Relaxed surfaces of TeLi2O6H4 (C2/c)

Miller indices refer to the conventional cell with roughly a = 5.3 Å, b = 9.2 Å, c = 8.9 Å, beta = 94.7°. A slab's termination, or an adsorbate's site, needn't be the most stable one. Unless it was free, the lattice is the bulk crystal's, which may come from another functional.

A (110) slab (24 H, 12 Li, 36 O and 6 Te atoms), relaxed in r2SCAN+rVV10:
78
Lattice="5.283 0 0 0.3523 8.881 0 0 0 26.7492" pbc="T T F"
O 0.69 0.645 7.148
H 0.687 8.605 7.14
Li 2.47 1.666 7.352
O 4.19 2.715 7.377
O 1.485 5.109 7.52
Li 3.207 6.155 7.693
O 4.939 7.204 7.686
H 4.181 3.624 7.769
H 1.485 4.148 7.778
H 4.159 8.464 8.308
O 3.523 0.523 8.534
Te 5.171 1.592 8.657
O 1.41 2.686 8.658
O 4.221 4.945 8.908
Te 0.46 6.038 8.895
O 2.113 7.111 9.044
H 1.851 8.031 9.327
H 4.2 3.493 9.881
H 1.407 3.994 9.89
O 0.611 0.46 9.966
O 4.241 2.532 10.121
Li 2.421 1.498 10.174
O 1.364 4.909 10.259
H 5.319 7.908 10.435
Li 3.15 5.925 10.496
O 5.045 6.956 10.494
O 3.24 0.336 11.693
Li 5.141 1.396 11.691
H 3.296 8.267 11.763
O 1.646 2.429 11.914
Li 0.584 5.808 12.021
O 4.059 4.749 12.065
O 2.413 6.867 12.206
H 1.604 3.344 12.295
H 4.094 3.787 12.323
H 1.466 8.207 12.863
O 0.864 0.251 13.115
Te 2.541 1.286 13.257
O 4.074 2.353 13.263
O 1.585 4.641 13.486
Te 3.118 5.708 13.492
O 4.795 6.743 13.634
H 4.546 7.668 13.886
H 1.565 3.207 14.427
O 3.246 0.127 14.543
H 4.055 3.65 14.454
Li 5.075 1.185 14.728
O 1.6 2.244 14.684
O 4.013 4.565 14.835
H 2.715 7.608 14.986
Li 0.518 5.597 15.059
O 2.419 6.658 15.056
O 0.614 0.038 16.256
Li 2.509 1.069 16.253
H 0.693 7.967 16.315
O 4.295 2.085 16.49
O 1.418 4.462 16.628
Li 3.238 5.496 16.576
O 5.048 6.534 16.783
H 4.252 3 16.859
H 1.459 3.501 16.869
H 4.16 7.844 17.422
O 3.898 8.764 17.705
O 1.438 2.049 17.841
Te 5.199 0.956 17.855
O 4.249 4.308 18.092
Te 0.488 5.401 18.092
O 2.136 6.471 18.215
H 1.852 7.411 18.441
H 4.174 2.846 18.971
H 1.478 3.37 18.98
Li 2.452 0.839 19.056
O 1.072 8.671 19.063
O 4.174 1.885 19.229
O 1.469 4.279 19.372
Li 3.189 5.328 19.397
O 4.969 6.349 19.601
H 5.324 7.27 19.609

A (010) slab (24 H, 12 Li, 36 O and 6 Te atoms), relaxed in r2SCAN+rVV10:
78
Lattice="5.2791 0 0 0.7051 8.8599 0 0 0 27.1884" pbc="T T F"
H 2.622 4.705 7.334
O 2.284 5.625 7.307
Li 0.529 6.645 7.336
O 4.053 7.665 7.307
H 3.715 8.585 7.334
O 1.891 1.164 7.988
Li 0.176 2.215 8.019
O 3.741 3.266 7.988
H 4.487 4.591 8.452
H 1.85 8.699 8.452
O 4.778 5.551 8.598
O 1.559 7.739 8.598
Te 3.168 6.645 8.747
Te 2.816 2.215 9.217
O 4.435 1.121 9.372
O 1.196 3.309 9.372
H 4.163 0.178 9.581
H 1.468 4.252 9.581
O 2.333 5.599 10.062
O 4.004 7.691 10.062
Li 0.529 6.645 10.281
H 2.296 0.247 10.612
H 3.336 4.183 10.612
O 2.032 1.19 10.734
O 3.6 3.24 10.734
Li 0.176 2.215 10.922
Li 3.168 6.645 11.685
O 5.033 5.596 11.872
O 1.304 7.694 11.872
H 5.325 4.657 12
H 1.012 8.633 12
Li 2.816 2.215 12.339
O 4.632 1.148 12.537
O 1 3.282 12.537
H 1.915 4.652 13.03
H 4.422 8.638 13.03
O 2.176 5.595 13.216
O 4.161 7.695 13.216
Te 0.529 6.645 13.357
Te 0.176 2.215 13.831
O 1.823 1.165 13.972
O 3.808 3.265 13.972
H 1.563 0.222 14.159
H 4.069 4.208 14.159
O 4.984 5.578 14.652
O 1.353 7.712 14.652
Li 3.168 6.645 14.849
H 4.973 0.227 15.189
H 0.659 4.203 15.189
O 4.68 1.166 15.317
O 0.952 3.264 15.317
Li 2.816 2.215 15.503
Li 0.529 6.645 16.267
O 2.385 5.62 16.455
O 3.952 7.67 16.455
H 2.649 4.677 16.576
H 3.688 8.613 16.576
Li 0.176 2.215 16.907
O 1.98 1.169 17.127
O 3.651 3.261 17.127
H 4.516 4.608 17.607
H 1.821 8.682 17.607
O 4.788 5.551 17.816
O 1.549 7.739 17.816
Te 3.168 6.645 17.972
Te 2.816 2.215 18.441
O 4.426 1.121 18.59
O 1.206 3.309 18.59
H 4.134 0.161 18.737
H 1.497 4.269 18.737
O 2.243 5.594 19.2
Li 0.529 6.645 19.17
O 4.093 7.696 19.2
H 2.269 0.275 19.854
O 1.932 1.195 19.882
Li 0.176 2.215 19.853
O 3.7 3.235 19.882
H 3.362 4.155 19.854

A (111) slab (24 H, 12 Li, 36 O and 6 Te atoms), relaxed in r2SCAN+rVV10:
78
Lattice="5.283 0 0 -2.2932 10.265 0 0 0 27.7302" pbc="T T F"
H 3.763 2.776 6.777
O 4.162 3.43 7.359
Li 0.613 4.144 7.952
O 1.65 2.596 8.505
O 2.303 5.208 8.46
H 3.319 6.707 8.571
Te 3.092 3.607 9.018
O -1.628 7.548 8.97
H 3.872 1.208 9.23
H 1.519 6.061 9.535
O -0.506 4.46 9.579
Li 0.156 8.342 9.626
O 4.041 1.999 9.759
O 1.876 9.307 10.122
H -0.742 5.171 10.23
O 1.22 6.808 10.154
Li 0.575 2.658 10.298
Te 2.862 7.708 10.75
O 2.424 3.741 10.865
H 1.859 9.923 10.9
H 1.429 0.08 11.101
H 2.688 4.632 11.214
O -0.899 8.691 11.234
O 1.426 1.06 11.297
O 3.598 6.116 11.408
Li 3.233 2.066 11.746
Li 0.117 6.934 12.069
O -0.231 2.895 12.358
O 4.228 0.328 12.522
O 1.935 7.904 12.476
H 0.654 4.347 12.551
H 1.907 8.875 12.697
O 0.94 5.233 12.908
Te 0.475 1.29 12.995
H -0.89 9.278 12.957
Li 2.838 6.18 13.385
H 4.109 3.803 13.515
O 2.153 2.149 13.586
O -0.92 9.931 13.695
O -0.653 7.008 14.035
O 3.85 4.525 14.144
H 1.895 2.871 14.215
Li 3.165 0.494 14.346
Te 0.245 5.384 14.735
O -0.22 1.441 14.823
H -0.683 7.661 14.773
H 1.803 8.065 15.033
H 0.066 2.327 15.18
O 1.776 6.346 15.208
O 1.776 9.035 15.254
O 0.951 3.78 15.372
Li -1.69 10.005 15.662
Li 2.77 4.608 15.985
O 2.406 0.558 16.322
O -0.705 5.614 16.433
H 3.316 2.042 16.517
O -0.673 8.248 16.496
H -0.709 6.594 16.63
H 1.852 7.016 16.83
O 3.58 2.934 16.865
Te 0.848 9.231 16.98
Li 0.146 4.016 17.432
H 1.463 1.504 17.501
O 1.834 7.632 17.608
O 2.49 10.131 17.577
O 1.962 4.676 17.972
Li -1.729 8.597 18.104
H 4.484 0.613 18.196
O 1.226 2.214 18.151
H 2.131 5.466 18.5
Te 2.911 3.067 18.712
O 0.055 9.391 18.76
O 4.353 4.078 19.226
H 0.391 10.232 19.159
O 3.7 1.466 19.27
Li 0.108 2.53 19.778
O 1.841 3.244 20.372
H 2.241 3.898 20.954
